Relaxed surfaces of SiNi7 (Fm-3m)

Miller indices refer to the conventional cell with roughly a = 6.9 Å. A slab's termination, or an adsorbate's site, needn't be the most stable one. Unless it was free, the lattice is the bulk crystal's, which may come from another functional.

A (111) slab (21 Ni and 3 Si atoms, net moment 11.7 μB), relaxed in r2SCAN with the first 8 atoms held:
24
Lattice="4.9144 0 0 -2.4572 4.256 0 0 0 24.0114" pbc="T T F"
Ni 0 1.419 11.003
Ni 2.457 1.419 11.003
Ni -1.229 3.547 11.003
Ni 1.229 3.547 11.003
Ni 1.229 0.709 13.009
Ni 3.686 0.709 13.009
Si 0 2.837 13.009
Ni 2.457 2.837 13.009
Ni 1.221 0.705 7.033
Ni 3.694 0.705 7.033
Ni 0 2.837 6.992
Ni 2.457 2.847 7.033
Si 0 0 9.01
Ni -1.225 2.13 8.999
Ni 1.225 2.13 8.999
Ni 0 4.252 8.999
Ni 0 0 15.037
Ni -1.225 2.13 15.005
Ni 1.225 2.13 15.005
Ni 0 4.252 15.005
Ni 0 1.417 17.007
Si 2.457 1.419 16.982
Ni -1.23 3.548 17.007
Ni 1.23 3.548 17.007

A (331) slab (49 Ni and 7 Si atoms, net moment 27.7 μB), relaxed in r2SCAN with the first 20 atoms held:
56
Lattice="4.9144 0 0 2.4572 10.7106 0 0 0 25.141" pbc="T T F"
Ni 2.457 4.51 10.976
Ni 4.914 4.51 10.976
Ni 3.686 9.865 10.976
Ni 6.143 9.865 10.976
Ni 2.457 1.127 11.773
Si 4.914 1.127 11.773
Ni 3.686 6.483 11.773
Ni 6.143 6.483 11.773
Ni 1.229 3.1 12.571
Ni 3.686 3.1 12.571
Ni 2.457 8.456 12.571
Ni 4.914 8.456 12.571
Si 2.457 5.073 13.368
Ni 4.914 5.073 13.368
Ni 3.686 10.429 13.368
Ni 6.143 10.429 13.368
Ni 2.457 1.691 14.165
Ni 4.914 1.691 14.165
Ni 3.686 7.046 14.165
Ni 6.143 7.046 14.165
Ni 2.457 0.033 7.051
Si 4.914 0.114 7.182
Ni 1.239 2.002 7.824
Ni 3.675 2.002 7.824
Ni 2.457 7.336 7.843
Ni 4.914 7.344 7.889
Ni 3.672 9.289 8.542
Ni 6.157 9.289 8.542
Si 2.457 3.915 8.624
Ni 4.914 3.949 8.578
Ni 3.674 5.882 9.332
Ni 6.155 5.882 9.332
Ni 2.457 0.548 9.367
Ni 4.914 0.578 9.442
Ni 1.224 2.538 10.195
Ni 3.69 2.538 10.195
Ni 2.457 7.89 10.193
Si 4.914 7.881 10.205
Si 4.914 9.007 14.942
Ni 1.227 3.683 14.952
Ni 3.687 3.683 14.952
Ni 2.457 9.011 14.958
Ni 1.225 0.278 15.737
Ni 3.69 0.278 15.737
Ni 2.457 5.664 15.776
Ni 4.914 5.675 15.83
Ni 3.692 7.64 16.542
Ni 6.137 7.64 16.542
Ni 2.457 2.27 16.56
Si 4.914 2.282 16.571
Ni 1.214 4.189 17.256
Ni 3.701 4.189 17.256
Ni 2.457 9.573 17.346
Ni 4.914 9.591 17.303
Ni 1.207 0.842 18.008
Ni 3.707 0.842 18.008

A (100) slab (21 Ni and 3 Si atoms, net moment 11.2 μB), relaxed in r2SCAN with the first 8 atoms held:
24
Lattice="4.9144 0 0 0 4.9144 0 0 0 22.6675" pbc="T T F"
Ni 1.229 1.229 10.465
Ni 3.686 1.229 10.465
Ni 1.229 3.686 10.465
Ni 3.686 3.686 10.465
Ni 0 0 12.202
Ni 2.457 0 12.202
Ni 0 2.457 12.202
Si 2.457 2.457 12.202
Ni 1.205 1.205 7.065
Ni 3.71 1.205 7.065
Ni 1.205 3.71 7.065
Ni 3.71 3.71 7.065
Si 0 0 8.742
Ni 2.457 0 8.729
Ni 0 2.457 8.729
Ni 2.457 2.457 8.67
Ni 1.238 1.238 13.941
Ni 3.676 1.238 13.941
Ni 1.238 3.676 13.941
Ni 3.676 3.676 13.941
Si 0 0 15.57
Ni 2.457 2.457 15.64
Ni 2.457 0 15.656
Ni 0 2.457 15.656

A (211) slab (56 Ni and 8 Si atoms, net moment 31.1 μB), relaxed in r2SCAN with the first 20 atoms held:
64
Lattice="4.9144 0 0 0 12.0377 0 0 0 25.3293" pbc="T T F"
Ni 0 0 11.246
Si 2.457 0 11.246
Ni 0 6.019 11.246
Ni 2.457 6.019 11.246
Ni 1.229 4.013 11.955
Ni 3.686 4.013 11.955
Ni 1.229 10.031 11.955
Ni 3.686 10.031 11.955
Ni 0 2.006 12.665
Ni 2.457 2.006 12.665
Si 0 8.025 12.665
Ni 2.457 8.025 12.665
Ni 1.229 0 13.374
Ni 3.686 0 13.374
Ni 1.229 6.019 13.374
Ni 3.686 6.019 13.374
Ni 0 4.013 14.083
Si 2.457 4.013 14.083
Ni 0 10.031 14.083
Ni 2.457 10.031 14.083
Ni 2.457 11.967 7.094
Si 0 11.846 7.19
Ni 1.242 9.952 7.747
Ni 3.672 9.952 7.747
Ni 1.213 3.95 7.858
Ni 3.701 3.95 7.858
Ni 0 1.914 8.287
Ni 2.457 2.007 8.362
Ni 0 8.013 8.439
Si 2.457 8.005 8.465
Ni 1.242 6.036 9.069
Ni 3.672 6.036 9.069
Ni 1.249 -0.001 9.159
Ni 3.666 -0.001 9.159
Ni 2.457 4.026 9.849
Ni 0 10.013 9.836
Si 0 4.039 9.853
Ni 2.457 10.022 9.855
Ni 1.218 2.014 10.514
Ni 3.696 2.014 10.514
Ni 1.224 8.014 10.556
Ni 3.691 8.014 10.556
Ni 1.231 2.02 14.785
Ni 3.683 2.02 14.785
Ni 1.23 8.026 14.796
Ni 3.684 8.026 14.796
Si 0 0.003 15.472
Ni 2.457 0.02 15.49
Ni 0 5.995 15.515
Ni 2.457 5.98 15.471
Ni 1.241 3.993 16.238
Ni 3.674 3.993 16.238
Ni 1.223 10.025 16.189
Ni 3.691 10.025 16.189
Ni 0 1.984 16.881
Ni 2.457 2.004 16.919
Si 2.457 8.024 16.919
Ni 0 8.04 16.967
Ni 1.257 6.098 17.528
Ni 3.657 6.098 17.528
Ni 1.226 0.004 17.575
Ni 3.689 0.004 17.575
Ni 2.457 10.016 18.214
Ni 0 10.107 18.244
